Relaxed structures from a DFT study of Nb on W's site in free-standing monolayer WSSe (Janus 2H)

They can include metastable forms and reference structures, such as a clean host or a free molecule. Learned potentials proposed many of the starting structures, and made any amorphous part.

A slab (NbS36Se36W35, charge -1), relaxed in HSE06:
108
Lattice="19.3317 0 0 -9.6658 16.7417 0 0 0 19" pbc="T T F"
Se 0.001 1.888 7.873
Se 3.22 1.858 7.892
Se 6.444 1.859 7.886
Se 9.666 1.86 7.885
Se 12.888 1.86 7.885
Se 16.113 1.859 7.891
Se 4.832 4.649 7.886
Se -1.613 4.657 7.886
Se 1.613 4.656 7.886
Se 8.054 4.65 7.885
Se 11.277 4.65 7.885
Se 14.499 4.65 7.885
Se -3.222 7.443 7.883
Se 0 7.442 7.883
Se 3.222 7.442 7.883
Se 6.444 7.441 7.885
Se 9.665 7.441 7.885
Se 12.887 7.441 7.884
Se -4.831 10.23 7.883
Se -1.61 10.231 7.883
Se 1.611 10.231 7.883
Se 4.831 10.23 7.883
Se 8.055 10.232 7.886
Se 11.277 10.232 7.886
Se -6.438 13.016 7.886
Se -3.219 13.02 7.884
Se 0.001 13.02 7.883
Se 3.221 13.02 7.883
Se 6.44 13.016 7.886
Se 9.667 13.025 7.891
Se -8.029 15.798 7.874
Se -4.825 15.81 7.886
Se -1.608 15.81 7.883
Se 1.609 15.81 7.883
Se 4.826 15.81 7.886
Se 8.032 15.797 7.873
Nb 0.001 0 9.59
W -1.614 2.806 9.581
W 1.615 2.805 9.581
W 4.835 2.79 9.579
W 8.056 2.79 9.577
W 11.277 2.79 9.577
W 14.498 2.791 9.578
W -3.224 5.589 9.577
W 0 5.588 9.578
W 3.223 5.588 9.578
W 6.444 5.581 9.577
W 9.666 5.581 9.577
W 12.888 5.581 9.577
W -4.831 8.372 9.576
W -1.61 8.373 9.576
W 1.61 8.373 9.576
W 4.831 8.372 9.577
W 8.054 8.371 9.577
W 11.277 8.371 9.577
W -6.438 11.156 9.577
W -3.219 11.16 9.576
W 0 11.161 9.576
W 3.219 11.16 9.576
W 6.438 11.156 9.578
W 9.666 11.16 9.578
W -8.043 13.94 9.581
W -4.825 13.947 9.578
W -1.608 13.949 9.576
W 1.609 13.949 9.576
W 4.826 13.947 9.578
W 8.044 13.94 9.581
W -6.427 16.737 9.582
W -3.214 16.739 9.578
W 0.001 16.74 9.576
W 3.215 16.739 9.577
W 6.429 16.737 9.581
S 0 1.907 11.127
S 3.224 1.86 11.101
S 6.446 1.859 11.103
S 9.666 1.859 11.102
S 12.886 1.859 11.102
S 16.109 1.861 11.1
S -1.614 4.665 11.105
S 1.614 4.664 11.106
S 4.833 4.652 11.103
S 8.055 4.65 11.102
S 11.277 4.651 11.102
S 14.499 4.653 11.102
S -3.221 7.446 11.103
S 0 7.446 11.104
S 3.221 7.445 11.104
S 6.443 7.441 11.102
S 9.666 7.441 11.102
S 12.889 7.441 11.102
S -4.828 10.229 11.103
S -1.609 10.231 11.103
S 1.61 10.231 11.103
S 4.828 10.229 11.104
S 8.053 10.23 11.102
S 11.278 10.23 11.102
S -6.433 13.011 11.106
S -3.216 13.018 11.104
S 0.001 13.019 11.103
S 3.218 13.018 11.104
S 6.434 13.012 11.105
S 9.666 13.02 11.101
S -8.013 15.788 11.127
S -4.818 15.807 11.106
S -1.606 15.808 11.104
S 1.608 15.808 11.103
S 4.82 15.807 11.106
S 8.015 15.788 11.127

A slab (NbS36Se36W35, charge -2, net moment 1 μB), relaxed in r2SCAN+rVV10:
108
Lattice="19.4011 0 0 -9.7005 16.8018 0 0 0 19" pbc="T T F"
Se 0 1.896 7.871
Se 3.23 1.865 7.888
Se 6.466 1.867 7.886
Se 9.7 1.868 7.884
Se 12.936 1.867 7.885
Se 16.171 1.864 7.888
Se -1.62 4.673 7.883
Se 1.618 4.675 7.886
Se 4.849 4.666 7.886
Se 8.083 4.667 7.886
Se 11.317 4.667 7.885
Se 14.551 4.667 7.886
Se -3.235 7.47 7.883
Se 0 7.469 7.883
Se 3.234 7.469 7.884
Se 6.467 7.466 7.885
Se 9.7 7.467 7.886
Se 12.932 7.468 7.884
Se -4.849 10.266 7.883
Se -1.616 10.268 7.884
Se 1.617 10.267 7.883
Se 4.849 10.265 7.884
Se 8.083 10.267 7.885
Se 11.315 10.27 7.887
Se -6.461 13.063 7.886
Se -3.232 13.067 7.884
Se 0 13.067 7.884
Se 3.231 13.067 7.882
Se 6.461 13.062 7.884
Se 9.701 13.072 7.887
Se -8.056 15.852 7.871
Se -4.841 15.866 7.885
Se -1.614 15.867 7.883
Se 1.614 15.868 7.883
Se 4.844 15.866 7.884
Se 8.059 15.853 7.87
Nb 0.001 -0.002 9.59
W 9.699 0 9.578
W -1.622 2.815 9.583
W 1.622 2.814 9.583
W 4.847 2.799 9.58
W 8.085 2.799 9.581
W 11.316 2.8 9.579
W 14.554 2.798 9.579
W -3.232 5.607 9.581
W -0.002 5.609 9.579
W 3.234 5.607 9.581
W 6.465 5.602 9.581
W 9.701 5.6 9.579
W 12.933 5.603 9.58
W -4.851 8.402 9.577
W -1.616 8.401 9.579
W 1.615 8.402 9.579
W 4.85 8.4 9.579
W 8.081 8.4 9.581
W 11.318 8.4 9.581
W -6.461 11.197 9.581
W -3.234 11.201 9.579
W 0.001 11.2 9.577
W 3.231 11.202 9.579
W 6.462 11.197 9.581
W 9.698 11.205 9.58
W -8.074 13.989 9.583
W -4.843 13.997 9.58
W -1.616 14.001 9.58
W 1.617 14 9.579
W 4.843 13.998 9.578
W 8.074 13.988 9.582
W -6.451 16.799 9.583
W -3.225 16.798 9.581
W 3.229 16.798 9.58
W 6.452 16.797 9.582
S 0 1.914 11.13
S 3.234 1.867 11.106
S 6.467 1.866 11.106
S 9.701 1.865 11.106
S 12.934 1.866 11.104
S 16.167 1.865 11.105
S -1.619 4.68 11.11
S 1.618 4.681 11.109
S 4.849 4.667 11.106
S 8.084 4.667 11.106
S 11.317 4.667 11.106
S 14.551 4.668 11.105
S -3.235 7.473 11.106
S 0 7.472 11.108
S 3.233 7.472 11.107
S 6.465 7.467 11.107
S 9.7 7.466 11.106
S 12.935 7.469 11.106
S -4.847 10.264 11.107
S -1.615 10.268 11.105
S 1.615 10.268 11.106
S 4.846 10.265 11.106
S 8.083 10.267 11.107
S 11.316 10.269 11.105
S -6.456 13.059 11.11
S -3.229 13.065 11.108
S 0.001 13.066 11.105
S 3.23 13.066 11.107
S 6.456 13.059 11.109
S 9.7 13.068 11.106
S -8.04 15.843 11.129
S 8.043 15.843 11.13
S -4.836 15.864 11.11
S -1.611 15.866 11.108
S 1.612 15.867 11.106
S 4.838 15.863 11.109

A slab (NbS36Se36W35, charge +1), relaxed in rev-vdW-DF2:
108
Lattice="19.4273 0 0 -9.7137 16.8245 0 0 0 19" pbc="T T F"
Se -8.064 15.872 7.846
Se -0.002 1.896 7.868
Se 3.239 1.873 7.865
Se 6.481 1.868 7.855
Se 9.712 1.868 7.853
Se 12.954 1.872 7.859
Se 16.203 1.861 7.883
Se -1.62 4.694 7.853
Se 1.626 4.68 7.865
Se 4.856 4.672 7.86
Se 8.096 4.676 7.853
Se 11.335 4.672 7.855
Se 14.57 4.67 7.859
Se -3.236 7.48 7.857
Se 0 7.481 7.857
Se 3.239 7.484 7.852
Se 6.478 7.476 7.855
Se 9.712 7.476 7.853
Se 12.952 7.48 7.853
Se -4.855 10.279 7.854
Se -1.617 10.285 7.853
Se 1.62 10.281 7.855
Se 4.852 10.278 7.853
Se 8.095 10.283 7.86
Se 11.337 10.278 7.855
Se -6.471 13.081 7.867
Se -3.232 13.082 7.853
Se -0.002 13.083 7.853
Se 3.235 13.084 7.857
Se 6.473 13.077 7.865
Se 9.711 13.083 7.866
Se -4.851 15.888 7.867
Se -1.616 15.889 7.854
Se 1.617 15.887 7.857
Se 4.838 15.881 7.853
Se 8.07 15.878 7.868
W 3.247 0.011 9.582
W 12.946 0.005 9.574
W 1.621 2.813 9.584
W 4.868 2.799 9.575
W 8.097 2.81 9.57
W 11.327 2.8 9.571
W 14.578 2.8 9.579
W -1.614 2.859 9.588
W 0.003 5.614 9.576
W 3.242 5.628 9.575
W 6.475 5.606 9.571
W 9.718 5.606 9.569
W 12.952 5.615 9.571
W 16.183 5.61 9.574
W -4.853 8.411 9.571
W -1.618 8.423 9.572
W 1.618 8.413 9.572
W 4.859 8.411 9.571
W 8.096 8.414 9.571
W 11.329 8.407 9.57
W -6.47 11.21 9.574
W -3.238 11.213 9.571
W 0.004 11.214 9.571
W 3.237 11.217 9.572
W 6.461 11.203 9.575
W 9.724 11.208 9.575
W -4.837 14.009 9.577
W -1.616 14.022 9.571
W 1.61 14.014 9.572
W 4.853 14.015 9.576
W 8.087 14.014 9.585
W 11.328 14.006 9.582
Nb -9.676 16.802 9.602
W -3.23 16.822 9.573
W 0.002 16.822 9.571
W 6.43 16.793 9.588
S -0.007 1.92 11.138
S 3.248 1.879 11.122
S 6.487 1.868 11.117
S 9.71 1.868 11.114
S 12.946 1.874 11.117
S 16.199 1.864 11.112
S -1.623 4.71 11.131
S 1.631 4.692 11.12
S 4.858 4.675 11.114
S 8.097 4.678 11.114
S 11.335 4.672 11.112
S 14.564 4.676 11.117
S -3.235 7.482 11.114
S -0.002 7.485 11.117
S 3.24 7.489 11.12
S 6.48 7.475 11.113
S 9.711 7.473 11.114
S 12.951 7.481 11.114
S -4.853 10.276 11.117
S -1.617 10.287 11.117
S 1.621 10.281 11.116
S 4.848 10.274 11.12
S 8.094 10.28 11.114
S 11.34 10.272 11.117
S -6.464 13.077 11.115
S -3.225 13.078 11.12
S -0.004 13.081 11.117
S 3.23 13.083 11.117
S 6.466 13.067 11.121
S 9.711 13.072 11.122
S -4.844 15.884 11.115
S -1.613 15.89 11.116
S 1.616 15.885 11.114
S 4.823 15.875 11.131
S 8.047 15.87 11.138
S -8.038 15.857 11.154

A slab (NbS36Se36W35, net moment 1 μB), relaxed in rev-vdW-DF2:
108
Lattice="19.4273 0 0 -9.7137 16.8245 0 0 0 19" pbc="T T F"
Se -8.067 15.874 7.848
Se -0.001 1.897 7.862
Se 3.237 1.87 7.87
Se 6.478 1.869 7.863
Se 9.713 1.869 7.863
Se 12.953 1.871 7.866
Se 16.199 1.864 7.881
Se -1.621 4.688 7.86
Se 1.624 4.681 7.867
Se 4.857 4.673 7.866
Se 8.095 4.674 7.863
Se 11.334 4.673 7.865
Se 14.57 4.671 7.866
Se -3.237 7.48 7.863
Se 0.001 7.481 7.863
Se 3.239 7.482 7.86
Se 6.477 7.477 7.864
Se 9.713 7.476 7.863
Se 12.952 7.478 7.863
Se -4.854 10.28 7.861
Se -1.617 10.283 7.86
Se 1.619 10.281 7.861
Se 4.854 10.278 7.86
Se 8.095 10.282 7.866
Se 11.335 10.28 7.863
Se -6.471 13.08 7.867
Se -3.234 13.083 7.859
Se 0 13.084 7.86
Se 3.236 13.084 7.863
Se 6.472 13.078 7.867
Se 9.713 13.086 7.869
Se -4.85 15.889 7.867
Se -1.616 15.889 7.861
Se 1.617 15.888 7.863
Se 4.843 15.884 7.86
Se 8.07 15.877 7.862
W 3.248 0.001 9.582
W 12.947 0 9.579
W -1.616 2.842 9.587
W 1.623 2.817 9.585
W 4.862 2.801 9.58
W 8.096 2.806 9.578
W 11.33 2.801 9.579
W 14.573 2.803 9.583
W -3.24 5.612 9.579
W 0 5.615 9.58
W 3.24 5.621 9.58
W 6.476 5.608 9.579
W 9.715 5.607 9.579
W 12.953 5.611 9.579
W -4.855 8.412 9.578
W -1.618 8.419 9.577
W 1.619 8.414 9.577
W 4.857 8.412 9.578
W 8.095 8.412 9.579
W 11.332 8.41 9.578
W -6.47 11.21 9.578
W -3.235 11.215 9.576
W 0.002 11.216 9.576
W 3.236 11.215 9.577
W 6.466 11.208 9.579
W 9.719 11.213 9.58
W -8.09 14.011 9.582
W -4.844 14.013 9.579
W -1.616 14.019 9.576
W 1.614 14.016 9.577
W 4.852 14.017 9.579
W 8.086 14.01 9.584
Nb -9.694 16.812 9.597
W -3.23 16.822 9.578
W 0.001 16.822 9.578
W 6.444 16.803 9.587
S -0.003 1.917 11.143
S 3.242 1.873 11.122
S 6.481 1.867 11.122
S 9.712 1.867 11.121
S 12.949 1.87 11.122
S 16.196 1.865 11.116
S -1.622 4.699 11.131
S 1.626 4.689 11.124
S 4.857 4.674 11.12
S 8.096 4.675 11.121
S 11.334 4.672 11.12
S 14.568 4.675 11.122
S -3.236 7.482 11.12
S 0 7.484 11.121
S 3.238 7.486 11.123
S 6.477 7.477 11.12
S 9.713 7.476 11.121
S 12.952 7.48 11.121
S -4.852 10.279 11.121
S -1.617 10.285 11.121
S 1.619 10.282 11.12
S 4.85 10.277 11.123
S 8.094 10.281 11.119
S 11.337 10.278 11.122
S -6.465 13.078 11.12
S -3.23 13.081 11.122
S -0.002 13.082 11.12
S 3.232 13.083 11.121
S 6.466 13.072 11.124
S 9.713 13.08 11.122
S -4.844 15.885 11.12
S -1.614 15.887 11.121
S 1.616 15.886 11.12
S 4.833 15.879 11.131
S 8.051 15.868 11.143
S -8.046 15.861 11.152

A slab (NbS36Se36W35, charge -1), relaxed in rev-vdW-DF2:
108
Lattice="19.4273 0 0 -9.7137 16.8245 0 0 0 19" pbc="T T F"
Se 0.001 1.897 7.853
Se 3.234 1.867 7.872
Se 6.475 1.868 7.867
Se 9.714 1.869 7.867
Se 12.953 1.869 7.869
Se 16.194 1.867 7.875
Se -1.621 4.68 7.867
Se 1.621 4.68 7.867
Se 4.856 4.672 7.866
Se 8.094 4.673 7.867
Se 11.333 4.673 7.867
Se 14.572 4.672 7.868
Se -3.238 7.48 7.864
Se 0 7.48 7.864
Se 3.237 7.48 7.864
Se 6.475 7.478 7.866
Se 9.713 7.478 7.866
Se 12.952 7.478 7.866
Se -4.854 10.28 7.863
Se -1.617 10.282 7.863
Se 1.618 10.282 7.863
Se 4.854 10.281 7.864
Se 8.094 10.283 7.867
Se 11.332 10.283 7.867
Se -6.47 13.081 7.866
Se -3.235 13.084 7.864
Se 0.001 13.085 7.864
Se 3.236 13.085 7.865
Se 6.471 13.081 7.868
Se 9.714 13.091 7.872
Se -8.071 15.876 7.853
Se -4.849 15.888 7.866
Se -1.616 15.888 7.864
Se 1.617 15.888 7.866
Se 4.85 15.888 7.869
Se 8.07 15.876 7.855
Nb 0.001 0 9.592
W -1.618 2.82 9.585
W 1.621 2.819 9.583
W 4.857 2.804 9.581
W 8.095 2.803 9.58
W 11.332 2.803 9.581
W 14.571 2.804 9.583
W -3.239 5.616 9.581
W 0 5.617 9.581
W 3.238 5.616 9.58
W 6.475 5.609 9.58
W 9.713 5.609 9.58
W 12.952 5.609 9.581
W -4.855 8.414 9.579
W -1.618 8.416 9.579
W 1.618 8.415 9.579
W 4.854 8.414 9.579
W 8.094 8.413 9.58
W 11.333 8.413 9.58
W -6.469 11.212 9.58
W -3.234 11.215 9.578
W 0 11.216 9.578
W 3.235 11.215 9.579
W 6.468 11.212 9.581
W 9.713 11.217 9.581
W -8.081 14.011 9.583
W -4.849 14.016 9.58
W -1.615 14.018 9.579
W 1.616 14.018 9.58
W 4.849 14.016 9.582
W 8.083 14.011 9.585
W -6.461 16.817 9.583
W -3.23 16.821 9.58
W 0 16.822 9.58
W 3.231 16.821 9.583
W 6.462 16.817 9.586
S 0.001 1.917 11.146
S 3.238 1.868 11.118
S 6.477 1.868 11.12
S 9.713 1.868 11.121
S 12.951 1.868 11.122
S 16.191 1.869 11.12
S -1.621 4.688 11.124
S 1.622 4.687 11.123
S 4.856 4.675 11.12
S 8.094 4.674 11.121
S 11.333 4.674 11.121
S 14.571 4.676 11.122
S -3.237 7.483 11.122
S 0 7.484 11.122
S 3.236 7.482 11.121
S 6.474 7.478 11.12
S 9.713 7.478 11.121
S 12.953 7.479 11.12
S -4.852 10.28 11.122
S -1.617 10.283 11.121
S 1.617 10.282 11.121
S 4.851 10.279 11.122
S 8.093 10.282 11.12
S 11.335 10.282 11.12
S -6.464 13.076 11.123
S -3.232 13.082 11.122
S 0 13.083 11.122
S 3.232 13.082 11.123
S 6.465 13.076 11.125
S 9.715 13.087 11.119
S -8.052 15.865 11.144
S -4.843 15.885 11.124
S -1.615 15.886 11.122
S 1.615 15.886 11.123
S 4.843 15.885 11.126
S 8.055 15.865 11.147
